Relaxed surfaces of In5As3Se3 (Pmm2)

Miller indices refer to the conventional cell with roughly a = 4.3 Å, b = 12.9 Å, c = 6.1 Å. A slab's termination, or an adsorbate's site, needn't be the most stable one. Unless it was free, the lattice is the bulk crystal's, which may come from another functional.

A (010) slab (6 As, 10 In and 6 Se atoms), relaxed in r2SCAN+rVV10 with the first 8 atoms held:
22
Lattice="5.9926 0 0 0 8.4422 0 0 0 25.081" pbc="T T F"
As 1.432 0 11.291
In 2.972 2.111 11.309
As 1.432 4.221 11.291
In 2.972 6.332 11.309
In 5.991 0 13.481
As 4.449 2.111 13.481
In 5.991 4.221 13.481
As 4.449 6.332 13.481
Se 1.043 0.948 6.896
Se 1.44 3.267 7.222
Se 4.438 6.314 9.033
In 5.976 0.1 9.095
Se 4.192 2.044 9.069
In 5.886 4.05 9.124
In 2.923 1.951 15.623
As 1.533 4.218 15.629
In 2.917 6.486 15.621
As 1.238 -0.001 15.805
In 5.508 4.219 17.218
Se 4.289 2.089 17.881
Se 4.291 6.352 17.875
In 0.323 8.441 18.533

A (110) slab (18 As, 30 In and 18 Se atoms), relaxed in r2SCAN+rVV10 with the first 24 atoms held:
66
Lattice="11.9853 0 0 0 13.3091 0 0 0 26.3495" pbc="T T F"
In 5.991 11.97 11.173
In 11.984 11.97 11.173
Se 4.306 7.1 11.77
Se 10.299 7.1 11.77
As 1.432 0.738 11.868
As 7.424 0.738 11.868
In 2.972 9.241 12.486
In 8.965 9.241 12.486
In 5.936 2.796 12.556
In 11.928 2.796 12.556
Se 1.547 4.646 13.175
Se 7.539 4.646 13.175
As 4.449 11.301 13.175
As 10.442 11.301 13.175
In 5.936 6.497 13.794
In 11.928 6.497 13.794
In 2.972 0.052 13.864
In 8.965 0.052 13.864
As 1.432 8.555 14.482
As 7.424 8.555 14.482
Se 4.306 2.193 14.58
Se 10.299 2.193 14.58
In 5.991 10.632 15.176
In 11.984 10.632 15.176
As 1.805 2.135 7.631
Se 4.436 8.974 7.628
Se 10.505 8.469 7.724
In 0.972 12.975 7.842
As 6.585 1.32 7.971
In 2.941 10.891 8.348
Se 7.113 5.942 8.574
In 9.346 10.346 8.87
In 6.052 3.712 8.986
In 0.32 3.763 8.969
Se 1.514 5.97 9.001
As 10.531 12.667 9.002
As 4.896 13.092 9.04
In 5.687 7.853 9.605
In 8.746 1.243 9.674
In 11.948 7.851 9.78
In 3.073 1.478 9.901
As 1.513 9.946 10.444
Se 10.223 3.394 10.499
As 7.364 9.822 10.455
Se 4.174 3.698 10.799
Se 10.167 5.595 15.55
Se 4.23 5.899 15.851
As 7.506 12.656 15.906
As 1.371 12.78 15.894
In 9.066 7.815 16.448
In 5.956 1.442 16.569
In 11.68 1.44 16.745
In 2.754 8.05 16.676
Se 7.506 3.323 17.348
As 10.888 9.51 17.309
As 4.538 9.935 17.348
In 6.312 5.53 17.38
In 0.059 5.581 17.363
In 3.354 12.256 17.48
Se 1.121 3.351 17.775
In 8.934 11.711 18.002
As 0.592 7.973 18.378
In 6.965 9.627 18.508
Se 4.512 0.824 18.626
Se 10.429 0.318 18.722
As 7.798 7.158 18.718

A (100) slab (9 As, 15 In and 9 Se atoms), relaxed in r2SCAN+rVV10 with the first 11 atoms held:
33
Lattice="5.9926 0 0 0 12.622 0 0 0 24.8927" pbc="T T F"
As 4.449 0 11.391
In 2.972 2.172 11.391
Se 4.306 4.43 11.391
Se 4.306 8.192 11.391
In 2.972 10.45 11.391
In 5.991 0 13.502
As 1.432 2.19 13.502
In 5.936 4.36 13.502
Se 1.547 6.311 13.502
In 5.936 8.262 13.502
As 1.432 10.432 13.502
As 4.71 0 6.826
Se 4.362 4.362 7.17
Se 4.362 8.26 7.17
In 3.408 2.082 7.622
In 3.408 10.54 7.622
In 5.962 0 9.179
In 5.925 4.407 9.186
In 5.925 8.215 9.186
As 1.404 2.184 9.29
As 1.404 10.438 9.29
Se 1.567 6.311 9.403
As 4.434 0 15.644
Se 4.281 4.447 15.618
Se 4.281 8.175 15.618
In 2.907 2.156 15.682
In 2.907 10.466 15.682
In 0.402 0 17.333
In 0.261 4.203 17.274
In 0.261 8.419 17.274
As 1.67 2.174 18.041
As 1.67 10.448 18.041
Se 1.098 6.311 18.392

A (132) slab (15 As, 25 In and 15 Se atoms), relaxed in r2SCAN+rVV10 with the first 11 atoms held:
55
Lattice="10.3529 0 0 -0.0267 14.596 0 0 0 23.0726" pbc="T T F"
Se 4.187 9.615 11.396
In 6.851 9.622 11.524
In -0.001 0.001 11.639
As 7.738 0.019 11.608
As 4.271 2.534 11.637
Se 0.745 5.135 11.619
As 0.802 12.116 11.55
In 3.415 12.114 11.589
In 6.884 2.502 11.658
In 3.409 5.021 11.677
Se 7.779 7.278 11.675
Se 4.667 9.813 6.934
As 4.215 2.363 7.068
As 7.575 14.441 7.058
As 0.718 4.847 7.155
Se 0.677 12.117 7.292
Se 7.669 7.441 7.388
In 3.267 11.562 7.701
In 6.686 2.168 7.832
In 3.203 4.617 7.859
In 9.998 14.437 7.879
In 10.101 7.102 8.04
Se 7.556 10.797 9.234
Se 1.198 8.682 9.346
In 3.551 1.28 9.402
In 10.335 3.79 9.435
As 4.226 13.341 9.425
In 6.854 13.345 9.392
In 6.796 6.323 9.508
Se 4.129 6.402 9.508
In 10.157 10.795 9.48
As 0.915 1.331 9.566
As 7.712 3.815 9.558
Se 0.777 8.48 13.271
As 7.735 10.916 13.624
In 0.002 3.74 13.744
In 3.455 8.426 13.701
As 4.265 13.388 13.741
As 0.865 1.269 13.796
In 3.488 1.313 13.835
Se 7.694 3.88 13.772
Se 4.312 6.049 13.801
In 0.012 10.953 13.789
In 6.89 13.391 13.82
In 10.016 7.151 15.177
In 6.77 2.038 15.384
In 6.594 9.415 15.398
In 3.191 11.746 15.431
In 10.113 14.201 15.475
Se 0.73 4.977 15.846
Se 4.355 2.545 15.901
As 4.103 9.416 16.084
As 0.702 11.882 16.165
As 7.631 14.371 16.194
Se 8.027 7.714 16.596

A (100) slab (18 As, 30 In and 18 Se atoms), relaxed in r2SCAN+rVV10 with the first 32 atoms held:
66
Lattice="11.9853 0 0 0 12.622 0 0 0 27.0032" pbc="T T F"
As 4.449 0 11.391
As 10.442 0 11.391
In 2.972 2.172 11.391
In 8.965 2.172 11.391
Se 4.306 4.43 11.391
Se 10.299 4.43 11.391
Se 4.306 8.192 11.391
Se 10.299 8.192 11.391
In 2.972 10.45 11.391
In 8.965 10.45 11.391
In 5.991 0 13.502
In 11.984 0 13.502
As 1.432 2.19 13.502
As 7.424 2.19 13.502
In 5.936 4.36 13.502
In 11.928 4.36 13.502
Se 1.547 6.311 13.502
Se 7.539 6.311 13.502
In 5.936 8.262 13.502
In 11.928 8.262 13.502
As 1.432 10.432 13.502
As 7.424 10.432 13.502
As 4.449 0 15.612
As 10.442 0 15.612
In 2.972 2.172 15.612
In 8.965 2.172 15.612
Se 4.306 4.43 15.612
Se 10.299 4.43 15.612
Se 4.306 8.192 15.612
Se 10.299 8.192 15.612
In 2.972 10.45 15.612
In 8.965 10.45 15.612
As 11.021 0 6.893
Se 10.376 4.482 7.404
Se 10.376 8.14 7.404
In 9.763 2.096 7.569
In 9.763 10.526 7.569
Se 7.376 6.311 8.657
As 1.754 2.175 9.094
As 7.53 2.165 9.079
As 1.754 10.447 9.094
As 7.53 10.457 9.079
In 0.154 4.242 9.34
In 0.154 8.38 9.34
In 0.302 0 9.353
Se 1.629 6.311 9.49
In 6.287 0 9.663
In 6.255 4.343 9.72
In 6.255 8.279 9.72
In 0.294 0 17.34
In 0.262 4.343 17.283
In 0.262 8.279 17.283
Se 7.622 6.311 17.513
In 6.295 0 17.65
In 6.147 4.242 17.664
In 6.147 8.38 17.664
As 1.537 2.165 17.924
As 7.747 2.175 17.91
As 7.747 10.447 17.91
As 1.537 10.457 17.924
Se 1.384 6.311 18.346
In 3.77 2.096 19.435
In 3.77 10.526 19.435
Se 4.383 4.482 19.599
Se 4.383 8.14 19.599
As 5.028 0 20.11
